Relaxed structures from a DFT study of B2H6 adsorbed on bare bixbyite Y2O3(111)

They can include metastable forms and reference structures, such as a clean host or a free molecule. Learned potentials proposed many of the starting structures, and made any amorphous part.

A slab (B2H6O72Y48), relaxed in r2SCAN+rVV10 with the first 40 atoms held:
128
Lattice="14.9658 0 0 -7.4829 12.9608 0 0 0 29" pbc="T T F"
O -0.028 6.558 5
O -1.793 9.699 5
O 1.81 9.658 5.001
O 3.585 6.307 5.317
O -3.818 6.697 5.316
O 0.222 12.912 5.317
O 9.199 3.11 5.449
O 7.665 6.412 5.45
O 10.955 0.029 5.457
O 5.573 3.434 5.451
O 2.027 3.454 5.459
O 9.457 9.473 5.458
Y 7.277 2.026 5.811
Y 9.565 5.29 5.811
Y 5.596 5.64 5.811
Y -0.003 8.639 5.75
Y -1.866 5.791 5.893
Y 3.393 8.45 5.894
Y -1.538 11.675 5.894
Y 11.103 2.109 6.04
Y 3.754 2.286 6.041
Y 1.62 5.535 6.039
Y 7.582 8.562 6.041
Y -3.504 8.785 6.039
Y 1.873 11.597 6.039
Y 0.318 2.337 6.259
Y -5.621 11.512 6.259
Y 5.294 12.068 6.259
O 1.976 0.774 6.368
O 13.301 1.325 6.368
O 7.161 10.857 6.368
O 5.379 0.816 6.641
O 11.563 4.25 6.64
O 5.496 7.889 6.642
O -0.355 4.382 6.806
O 3.86 10.463 6.805
O -3.515 11.072 6.805
O -1.696 7.598 7.076
O 1.743 7.694 7.076
O -0.058 10.624 7.076
O 7.553 2.281 7.978
O 5.682 5.274 7.978
O 9.209 5.403 7.979
O 10.994 1.897 8.212
O 3.624 2.483 8.215
O 7.821 8.575 8.216
O 0.289 2.112 8.438
O 2.008 5.128 8.357
O -4.046 8.652 8.361
O -5.803 11.649 8.44
O 2.032 12.135 8.357
O 5.504 12.156 8.438
Y 2.132 0.876 8.841
Y 5.575 1.339 8.81
Y 13.135 1.41 8.824
Y 11.008 4.161 8.806
Y 5.851 7.457 8.811
Y 7.171 10.67 8.836
Y 0 4.326 9.016
Y 7.479 4.319 9.016
Y -3.744 10.797 9.018
Y 3.738 10.798 9.016
Y 9.107 1.179 9.224
Y 3.949 4.479 9.222
Y 1.825 7.227 9.205
Y 9.385 7.299 9.229
Y -2.136 7.756 9.204
Y 0.305 10.928 9.201
O -0.294 6.526 9.6
O 1.974 9.446 9.593
O -1.686 9.944 9.601
O -2.014 3.508 9.666
O 5.446 9.465 9.679
O -3.443 12.944 9.679
O 7.138 0.062 9.82
O 11.335 6.148 9.826
O 3.968 6.738 9.822
O 5.755 3.238 10.054
O 9.28 3.363 10.055
O 7.409 6.355 10.057
O 13.218 0.942 10.954
O 1.679 1.039 10.968
O 7.533 10.981 10.964
O 0.342 4.253 11.228
O -3.977 10.525 11.231
O 3.619 11.134 11.229
O 9.46 0.745 11.394
O 3.397 4.386 11.386
O 9.585 7.819 11.4
O 1.666 7.319 11.64
O -1.981 7.854 11.676
O 0.313 10.739 11.668
Y -0.313 6.299 11.8
Y 2.182 9.529 11.774
Y -1.869 10.08 11.78
Y 7.374 0.073 11.994
Y -1.641 3.097 11.952
Y 11.209 6.348 11.999
Y 3.85 6.527 11.996
Y 5.602 10.002 11.997
Y -3.987 12.813 11.995
Y 11.564 0.186 12.136
Y 1.868 2.863 12.145
Y 9.013 9.925 12.143
Y 9.36 2.997 12.221
Y 5.396 3.349 12.221
Y 7.682 6.61 12.225
Y -0.003 0.005 12.29
O 7.292 2.224 12.585
O -2.031 5.164 12.592
O 9.386 5.202 12.587
O 5.759 5.528 12.584
O 4.004 8.608 12.579
O -1.983 12.12 12.578
O 3.817 1.937 12.704
O 11.374 2.331 12.705
O 7.254 8.687 12.716
O -5.701 11.901 13.039
O 5.666 11.945 13.036
O 0.002 2.106 13.055
H 0.315 6.241 14.234
H 1.884 3.968 14.364
H -0.206 4.224 14.352
B 0.887 3.931 15.033
B -0.086 5.376 14.968
H -1.053 5.548 15.629
H 0.679 3.038 15.778
H 0.905 5.061 15.756

A slab (B2H6O72Y48), relaxed in r2SCAN+rVV10 with the first 40 atoms held:
128
Lattice="14.9658 0 0 -7.4829 12.9608 0 0 0 29" pbc="T T F"
O -0.028 6.558 5
O -1.793 9.699 5
O 1.81 9.658 5.001
O 3.585 6.307 5.317
O -3.818 6.697 5.316
O 0.222 12.912 5.317
O 9.199 3.11 5.449
O 7.665 6.412 5.45
O 10.955 0.029 5.457
O 5.573 3.434 5.451
O 2.027 3.454 5.459
O 9.457 9.473 5.458
Y 7.277 2.026 5.811
Y 9.565 5.29 5.811
Y 5.596 5.64 5.811
Y -0.003 8.639 5.75
Y -1.866 5.791 5.893
Y 3.393 8.45 5.894
Y -1.538 11.675 5.894
Y 11.103 2.109 6.04
Y 3.754 2.286 6.041
Y 1.62 5.535 6.039
Y 7.582 8.562 6.041
Y -3.504 8.785 6.039
Y 1.873 11.597 6.039
Y 0.318 2.337 6.259
Y -5.621 11.512 6.259
Y 5.294 12.068 6.259
O 1.976 0.774 6.368
O 13.301 1.325 6.368
O 7.161 10.857 6.368
O 5.379 0.816 6.641
O 11.563 4.25 6.64
O 5.496 7.889 6.642
O -0.355 4.382 6.806
O 3.86 10.463 6.805
O -3.515 11.072 6.805
O -1.696 7.598 7.076
O 1.743 7.694 7.076
O -0.058 10.624 7.076
O 7.554 2.279 7.979
O 5.678 5.274 7.979
O 9.206 5.398 7.977
O 10.995 1.896 8.215
O 3.625 2.486 8.213
O 7.818 8.575 8.215
O 0.289 2.111 8.438
O 2.006 5.128 8.358
O -4.05 8.653 8.357
O -5.802 11.649 8.438
O 2.03 12.134 8.36
O 5.503 12.156 8.44
Y 2.133 0.876 8.825
Y 5.579 1.342 8.806
Y 13.134 1.411 8.836
Y 11.011 4.16 8.81
Y 5.851 7.458 8.809
Y 7.172 10.671 8.84
Y -0.004 4.32 9.017
Y 7.48 4.319 9.016
Y -3.74 10.793 9.016
Y 3.736 10.799 9.018
Y 9.108 1.179 9.229
Y 3.947 4.479 9.225
Y 1.825 7.227 9.201
Y 9.383 7.296 9.222
Y -2.141 7.761 9.204
Y 0.299 10.928 9.205
O -0.293 6.524 9.594
O 1.968 9.444 9.601
O -1.688 9.947 9.599
O -2.013 3.507 9.679
O 5.445 9.466 9.679
O -3.442 12.946 9.666
O 7.136 0.065 9.827
O 11.331 6.15 9.822
O 3.964 6.742 9.821
O 5.752 3.238 10.055
O 9.279 3.362 10.057
O 7.406 6.353 10.054
O 13.223 0.942 10.964
O 1.686 1.037 10.954
O 7.539 10.983 10.967
O 0.346 4.255 11.23
O -3.975 10.532 11.228
O 3.616 11.138 11.231
O 9.458 0.745 11.4
O 3.395 4.391 11.394
O 9.579 7.821 11.386
O -1.981 7.854 11.641
O 1.657 7.315 11.669
O 0.306 10.744 11.676
Y -0.325 6.302 11.774
Y 2.178 9.534 11.78
Y -1.875 10.078 11.799
Y 7.373 0.075 11.999
Y -1.626 3.104 11.996
Y 11.207 6.358 11.996
Y 3.856 6.534 11.994
Y 5.604 10.003 11.994
Y -3.984 12.828 11.953
Y 11.567 0.188 12.142
Y 1.858 2.849 12.136
Y 9.024 9.906 12.144
Y 9.363 2.998 12.224
Y 5.395 3.352 12.221
Y 7.682 6.608 12.22
Y -7.481 12.956 12.29
O 7.291 2.226 12.588
O -2.034 5.184 12.579
O 9.387 5.204 12.585
O 5.759 5.529 12.586
O 4.001 8.613 12.578
O -1.999 12.132 12.594
O 3.811 1.941 12.706
O 11.375 2.331 12.717
O 7.248 8.681 12.703
O 0.026 2.077 13.036
O 5.67 11.943 13.039
O -5.663 11.9 13.055
H -2.241 9.558 14.224
H -3.729 11.018 14.347
H -4.993 9.333 14.363
B -4.525 10.216 15.03
B -2.788 10.337 14.959
H -2.153 11.088 15.618
H -3.553 9.635 15.751
H -5.193 10.841 15.777

A slab (B2H6O72Y48), relaxed in r2SCAN+rVV10 with the first 40 atoms held:
128
Lattice="14.9658 0 0 -7.4829 12.9608 0 0 0 29" pbc="T T F"
O -0.028 6.558 5
O -1.793 9.699 5
O 1.81 9.658 5.001
O 3.585 6.307 5.317
O -3.818 6.697 5.316
O 0.222 12.912 5.317
O 9.199 3.11 5.449
O 7.665 6.412 5.45
O 10.955 0.029 5.457
O 5.573 3.434 5.451
O 2.027 3.454 5.459
O 9.457 9.473 5.458
Y 7.277 2.026 5.811
Y 9.565 5.29 5.811
Y 5.596 5.64 5.811
Y -0.003 8.639 5.75
Y -1.866 5.791 5.893
Y 3.393 8.45 5.894
Y -1.538 11.675 5.894
Y 11.103 2.109 6.04
Y 3.754 2.286 6.041
Y 1.62 5.535 6.039
Y 7.582 8.562 6.041
Y -3.504 8.785 6.039
Y 1.873 11.597 6.039
Y 0.318 2.337 6.259
Y -5.621 11.512 6.259
Y 5.294 12.068 6.259
O 1.976 0.774 6.368
O 13.301 1.325 6.368
O 7.161 10.857 6.368
O 5.379 0.816 6.641
O 11.563 4.25 6.64
O 5.496 7.889 6.642
O -0.355 4.382 6.806
O 3.86 10.463 6.805
O -3.515 11.072 6.805
O -1.696 7.598 7.076
O 1.743 7.694 7.076
O -0.058 10.624 7.076
O 7.553 2.281 7.978
O 5.682 5.274 7.978
O 9.209 5.403 7.979
O 10.994 1.897 8.212
O 3.624 2.483 8.215
O 7.821 8.575 8.216
O 0.289 2.112 8.438
O 2.008 5.128 8.357
O -4.047 8.652 8.361
O -5.803 11.649 8.44
O 2.032 12.135 8.358
O 5.504 12.157 8.438
Y 2.132 0.876 8.841
Y 5.575 1.339 8.81
Y 13.135 1.41 8.825
Y 11.008 4.161 8.806
Y 5.851 7.457 8.811
Y 7.171 10.67 8.836
Y -0.001 4.326 9.016
Y 7.48 4.319 9.016
Y -3.744 10.797 9.018
Y 3.738 10.798 9.016
Y 9.107 1.179 9.224
Y 3.95 4.478 9.221
Y 1.826 7.227 9.205
Y 9.385 7.299 9.229
Y -2.137 7.756 9.204
Y 0.305 10.928 9.201
O -0.294 6.527 9.599
O 1.974 9.446 9.593
O -1.686 9.944 9.601
O -2.014 3.508 9.666
O 5.446 9.465 9.679
O -3.443 12.944 9.679
O 7.139 0.062 9.82
O 11.335 6.148 9.827
O 3.968 6.738 9.822
O 5.755 3.237 10.054
O 9.28 3.363 10.055
O 7.409 6.355 10.057
O 13.219 0.942 10.954
O 1.679 1.04 10.968
O 7.533 10.981 10.964
O 0.342 4.254 11.228
O -3.977 10.525 11.231
O 3.619 11.134 11.229
O 9.46 0.745 11.394
O 3.397 4.385 11.385
O 9.585 7.819 11.401
O 1.666 7.319 11.641
O -1.981 7.854 11.675
O 0.313 10.739 11.668
Y -0.314 6.3 11.798
Y 2.182 9.529 11.774
Y -1.869 10.081 11.78
Y 7.374 0.073 11.994
Y -1.64 3.098 11.954
Y 11.209 6.348 11.999
Y 3.85 6.527 11.997
Y 5.602 10.002 11.997
Y -3.987 12.814 11.995
Y 11.564 0.186 12.136
Y 1.868 2.864 12.146
Y 9.013 9.925 12.143
Y 9.36 2.997 12.221
Y 5.396 3.349 12.221
Y 7.682 6.61 12.225
Y -0.002 0.005 12.29
O 7.292 2.223 12.586
O -2.03 5.165 12.596
O 9.386 5.202 12.588
O 5.759 5.528 12.585
O 4.004 8.608 12.579
O -1.983 12.12 12.578
O 3.817 1.938 12.705
O 11.374 2.331 12.706
O 7.254 8.687 12.717
O -5.701 11.901 13.039
O 5.666 11.946 13.036
O 0.003 2.107 13.055
H 0.265 6.295 14.241
H 1.875 4.051 14.332
H -0.216 4.264 14.353
B 0.891 3.993 15.02
B -0.11 5.417 14.972
H -1.071 5.569 15.648
H 0.898 5.115 15.746
H 0.71 3.09 15.761

A slab (B2H6O72Y48), relaxed in r2SCAN+rVV10 with the first 40 atoms held:
128
Lattice="14.9658 0 0 -7.4829 12.9608 0 0 0 29" pbc="T T F"
O -0.028 6.558 5
O -1.793 9.699 5
O 1.81 9.658 5.001
O 3.585 6.307 5.317
O -3.818 6.697 5.316
O 0.222 12.912 5.317
O 9.199 3.11 5.449
O 7.665 6.412 5.45
O 10.955 0.029 5.457
O 5.573 3.434 5.451
O 2.027 3.454 5.459
O 9.457 9.473 5.458
Y 7.277 2.026 5.811
Y 9.565 5.29 5.811
Y 5.596 5.64 5.811
Y -0.003 8.639 5.75
Y -1.866 5.791 5.893
Y 3.393 8.45 5.894
Y -1.538 11.675 5.894
Y 11.103 2.109 6.04
Y 3.754 2.286 6.041
Y 1.62 5.535 6.039
Y 7.582 8.562 6.041
Y -3.504 8.785 6.039
Y 1.873 11.597 6.039
Y 0.318 2.337 6.259
Y -5.621 11.512 6.259
Y 5.294 12.068 6.259
O 1.976 0.774 6.368
O 13.301 1.325 6.368
O 7.161 10.857 6.368
O 5.379 0.816 6.641
O 11.563 4.25 6.64
O 5.496 7.889 6.642
O -0.355 4.382 6.806
O 3.86 10.463 6.805
O -3.515 11.072 6.805
O -1.696 7.598 7.076
O 1.743 7.694 7.076
O -0.058 10.624 7.076
O 7.553 2.281 7.978
O 5.682 5.274 7.978
O 9.208 5.403 7.979
O 10.994 1.897 8.212
O 3.624 2.483 8.215
O 7.82 8.575 8.216
O 0.289 2.112 8.438
O 2.007 5.128 8.357
O -4.047 8.652 8.36
O -5.803 11.649 8.44
O 2.032 12.135 8.358
O 5.504 12.156 8.438
Y 2.132 0.876 8.841
Y 5.575 1.339 8.81
Y 13.134 1.41 8.824
Y 11.008 4.161 8.806
Y 5.851 7.457 8.811
Y 7.171 10.67 8.836
Y -0.001 4.326 9.016
Y 7.479 4.319 9.016
Y -3.744 10.797 9.018
Y 3.738 10.798 9.016
Y 9.107 1.179 9.224
Y 3.949 4.478 9.222
Y 1.825 7.227 9.205
Y 9.385 7.299 9.229
Y -2.137 7.756 9.204
Y 0.305 10.928 9.201
O -0.294 6.526 9.599
O 1.973 9.446 9.593
O -1.686 9.944 9.601
O -2.014 3.508 9.666
O 5.446 9.465 9.679
O -3.444 12.944 9.679
O 7.138 0.062 9.82
O 11.335 6.148 9.827
O 3.968 6.738 9.822
O 5.755 3.237 10.054
O 9.279 3.363 10.055
O 7.409 6.355 10.057
O 13.218 0.942 10.954
O 1.679 1.04 10.968
O 7.532 10.981 10.964
O 0.342 4.254 11.228
O -3.977 10.525 11.231
O 3.619 11.134 11.229
O 9.459 0.745 11.394
O 3.397 4.385 11.386
O 9.585 7.819 11.4
O 1.665 7.319 11.642
O -1.982 7.854 11.675
O 0.313 10.739 11.668
Y -0.314 6.299 11.798
Y 2.181 9.529 11.774
Y -1.869 10.081 11.78
Y 7.374 0.073 11.993
Y -1.641 3.097 11.953
Y 11.208 6.348 11.999
Y 3.85 6.527 11.997
Y 5.602 10.002 11.997
Y -3.988 12.814 11.995
Y 11.564 0.186 12.136
Y 1.867 2.864 12.147
Y 9.013 9.925 12.142
Y 9.359 2.997 12.221
Y 5.395 3.349 12.221
Y 7.681 6.61 12.225
Y -0.003 0.005 12.29
O 7.292 2.223 12.586
O -2.031 5.165 12.595
O 9.386 5.202 12.588
O 5.759 5.528 12.585
O 4.004 8.608 12.579
O -1.984 12.121 12.578
O 3.816 1.938 12.706
O 11.373 2.331 12.706
O 7.254 8.687 12.717
O -5.702 11.901 13.039
O 5.665 11.945 13.036
O 0.002 2.107 13.054
H 0.262 6.288 14.242
H 1.865 4.039 14.34
H -0.226 4.258 14.351
B 0.877 3.983 15.023
B -0.12 5.411 14.97
H -1.084 5.565 15.642
H 0.884 5.106 15.75
H 0.69 3.081 15.763

A slab (B2H6O72Y48), relaxed in r2SCAN+rVV10 with the first 40 atoms held:
128
Lattice="14.9658 0 0 -7.4829 12.9608 0 0 0 29" pbc="T T F"
O -0.028 6.558 5
O -1.793 9.699 5
O 1.81 9.658 5.001
O 3.585 6.307 5.317
O -3.818 6.697 5.316
O 0.222 12.912 5.317
O 9.199 3.11 5.449
O 7.665 6.412 5.45
O 10.955 0.029 5.457
O 5.573 3.434 5.451
O 2.027 3.454 5.459
O 9.457 9.473 5.458
Y 7.277 2.026 5.811
Y 9.565 5.29 5.811
Y 5.596 5.64 5.811
Y -0.003 8.639 5.75
Y -1.866 5.791 5.893
Y 3.393 8.45 5.894
Y -1.538 11.675 5.894
Y 11.103 2.109 6.04
Y 3.754 2.286 6.041
Y 1.62 5.535 6.039
Y 7.582 8.562 6.041
Y -3.504 8.785 6.039
Y 1.873 11.597 6.039
Y 0.318 2.337 6.259
Y -5.621 11.512 6.259
Y 5.294 12.068 6.259
O 1.976 0.774 6.368
O 13.301 1.325 6.368
O 7.161 10.857 6.368
O 5.379 0.816 6.641
O 11.563 4.25 6.64
O 5.496 7.889 6.642
O -0.355 4.382 6.806
O 3.86 10.463 6.805
O -3.515 11.072 6.805
O -1.696 7.598 7.076
O 1.743 7.694 7.076
O -0.058 10.624 7.076
O 7.543 2.292 7.97
O 5.671 5.275 7.974
O 9.209 5.403 7.974
O 11.004 1.9 8.213
O 3.623 2.486 8.21
O 7.82 8.571 8.209
O 1.996 5.139 8.369
O -4.056 8.653 8.354
O -5.808 11.652 8.439
O 2.042 12.137 8.353
O 5.519 12.151 8.435
O 0.277 2.102 8.45
Y 2.144 0.884 8.808
Y 5.593 1.331 8.824
Y 11.012 4.159 8.809
Y 5.848 7.44 8.798
Y 7.173 10.666 8.803
Y 13.116 1.391 8.874
Y -0.003 4.326 9.025
Y 7.475 4.32 9.007
Y -3.74 10.796 9.012
Y 3.729 10.807 9.024
Y 9.098 1.184 9.202
Y 3.938 4.481 9.218
Y 1.827 7.269 9.221
Y 9.385 7.295 9.221
Y -2.142 7.761 9.198
Y 0.308 10.932 9.216
O -0.288 6.537 9.61
O 2.012 9.467 9.646
O -1.707 9.941 9.569
O 12.951 3.487 9.705
O 5.462 9.448 9.665
O -3.45 12.949 9.677
O 7.159 0.077 9.839
O 11.334 6.149 9.821
O 3.96 6.739 9.82
O 5.746 3.244 10.046
O 9.271 3.382 10.038
O 7.406 6.357 10.05
O 1.684 1.064 10.943
O 13.145 0.87 11.033
O 7.502 10.998 10.955
O 0.344 4.262 11.245
O -3.977 10.538 11.227
O 3.738 11.161 11.235
O 9.502 0.783 11.327
O 3.385 4.383 11.385
O 9.581 7.835 11.387
O 0.274 10.723 11.519
O 1.653 7.359 11.716
O -1.99 7.863 11.661
Y -0.32 6.32 11.791
Y -1.852 10.087 11.757
Y 2.196 9.621 11.897
Y 5.616 9.92 11.887
Y -1.652 3.105 12.002
Y 11.208 6.361 11.993
Y 3.831 6.522 11.99
Y -3.945 12.822 11.984
Y 7.459 0.019 12.074
Y 0.07 0.058 12.141
Y 9.023 9.937 12.124
Y 1.867 2.872 12.15
Y 9.334 3.028 12.205
Y 5.406 3.339 12.213
Y 7.675 6.608 12.214
Y 11.391 0.214 12.254
O 7.296 2.213 12.549
O 4.056 8.596 12.517
O -2.036 5.186 12.577
O 9.374 5.221 12.576
O 5.756 5.523 12.569
O -1.958 12.129 12.559
O 3.805 1.947 12.709
O 11.34 2.367 12.709
O 7.259 8.698 12.689
O 0.016 2.054 13.016
O -5.71 11.931 12.989
O 5.751 11.871 13.271
H 3.092 11.224 13.682
H 1.687 12.646 13.757
H 1.187 10.695 13.966
B 2.034 11.546 14.219
B 5.365 12.174 14.52
H 12.08 0.157 14.664
H 2.2 11.655 15.403
H 5.743 11.585 15.492

A slab (B2H6O72Y48), relaxed in r2SCAN+rVV10 with the first 40 atoms held:
128
Lattice="14.9658 0 0 -7.4829 12.9608 0 0 0 29" pbc="T T F"
O -0.028 6.558 5
O -1.793 9.699 5
O 1.81 9.658 5.001
O 3.585 6.307 5.317
O -3.818 6.697 5.316
O 0.222 12.912 5.317
O 9.199 3.11 5.449
O 7.665 6.412 5.45
O 10.955 0.029 5.457
O 5.573 3.434 5.451
O 2.027 3.454 5.459
O 9.457 9.473 5.458
Y 7.277 2.026 5.811
Y 9.565 5.29 5.811
Y 5.596 5.64 5.811
Y -0.003 8.639 5.75
Y -1.866 5.791 5.893
Y 3.393 8.45 5.894
Y -1.538 11.675 5.894
Y 11.103 2.109 6.04
Y 3.754 2.286 6.041
Y 1.62 5.535 6.039
Y 7.582 8.562 6.041
Y -3.504 8.785 6.039
Y 1.873 11.597 6.039
Y 0.318 2.337 6.259
Y -5.621 11.512 6.259
Y 5.294 12.068 6.259
O 1.976 0.774 6.368
O 13.301 1.325 6.368
O 7.161 10.857 6.368
O 5.379 0.816 6.641
O 11.563 4.25 6.64
O 5.496 7.889 6.642
O -0.355 4.382 6.806
O 3.86 10.463 6.805
O -3.515 11.072 6.805
O -1.696 7.598 7.076
O 1.743 7.694 7.076
O -0.058 10.624 7.076
O 7.543 2.292 7.97
O 5.672 5.275 7.974
O 9.209 5.403 7.974
O 11.004 1.9 8.213
O 3.623 2.486 8.21
O 7.82 8.571 8.209
O 1.996 5.139 8.369
O -4.056 8.653 8.354
O -5.808 11.652 8.439
O 2.042 12.137 8.353
O 5.519 12.151 8.435
O 0.277 2.102 8.45
Y 2.145 0.884 8.808
Y 5.593 1.331 8.824
Y 11.012 4.159 8.809
Y 5.848 7.44 8.798
Y 7.173 10.666 8.803
Y 13.116 1.391 8.873
Y -0.003 4.326 9.025
Y 7.475 4.32 9.007
Y -3.74 10.796 9.012
Y 3.729 10.807 9.025
Y 9.098 1.184 9.202
Y 3.938 4.481 9.218
Y 1.827 7.269 9.221
Y 9.385 7.295 9.221
Y -2.141 7.761 9.198
Y 0.308 10.932 9.216
O -0.288 6.537 9.61
O 2.012 9.467 9.646
O -1.707 9.941 9.569
O 12.951 3.487 9.705
O 5.462 9.448 9.665
O -3.45 12.949 9.677
O 7.159 0.077 9.839
O 11.334 6.149 9.821
O 3.96 6.739 9.82
O 5.746 3.244 10.046
O 9.272 3.382 10.039
O 7.406 6.357 10.05
O 1.684 1.064 10.943
O 13.144 0.87 11.033
O 7.502 10.998 10.955
O 0.343 4.262 11.245
O -3.977 10.538 11.227
O 3.738 11.161 11.235
O 9.501 0.783 11.327
O 3.385 4.383 11.385
O 9.581 7.835 11.387
O 0.274 10.723 11.518
O 1.653 7.359 11.717
O -1.99 7.863 11.661
Y -0.32 6.32 11.791
Y -1.852 10.087 11.757
Y 2.196 9.621 11.898
Y 5.617 9.919 11.887
Y -1.652 3.105 12.003
Y 11.208 6.361 11.993
Y 3.831 6.522 11.991
Y -3.945 12.822 11.984
Y 7.458 0.019 12.073
Y 0.07 0.058 12.141
Y 9.023 9.937 12.125
Y 1.866 2.872 12.15
Y 9.334 3.028 12.205
Y 5.406 3.339 12.213
Y 7.675 6.608 12.214
Y 11.392 0.214 12.253
O 7.296 2.213 12.55
O 4.056 8.595 12.516
O -2.036 5.186 12.577
O 9.374 5.221 12.576
O 5.756 5.523 12.568
O -1.958 12.129 12.559
O 3.805 1.947 12.709
O 11.34 2.367 12.71
O 7.259 8.698 12.689
O 0.015 2.054 13.016
O -5.71 11.931 12.989
O 5.75 11.872 13.271
H 3.091 11.21 13.688
H 1.682 12.63 13.754
H 1.185 10.678 13.968
B 2.03 11.531 14.221
B 5.363 12.169 14.52
H 12.079 0.154 14.668
H 2.192 11.646 15.404
H 5.739 11.575 15.49
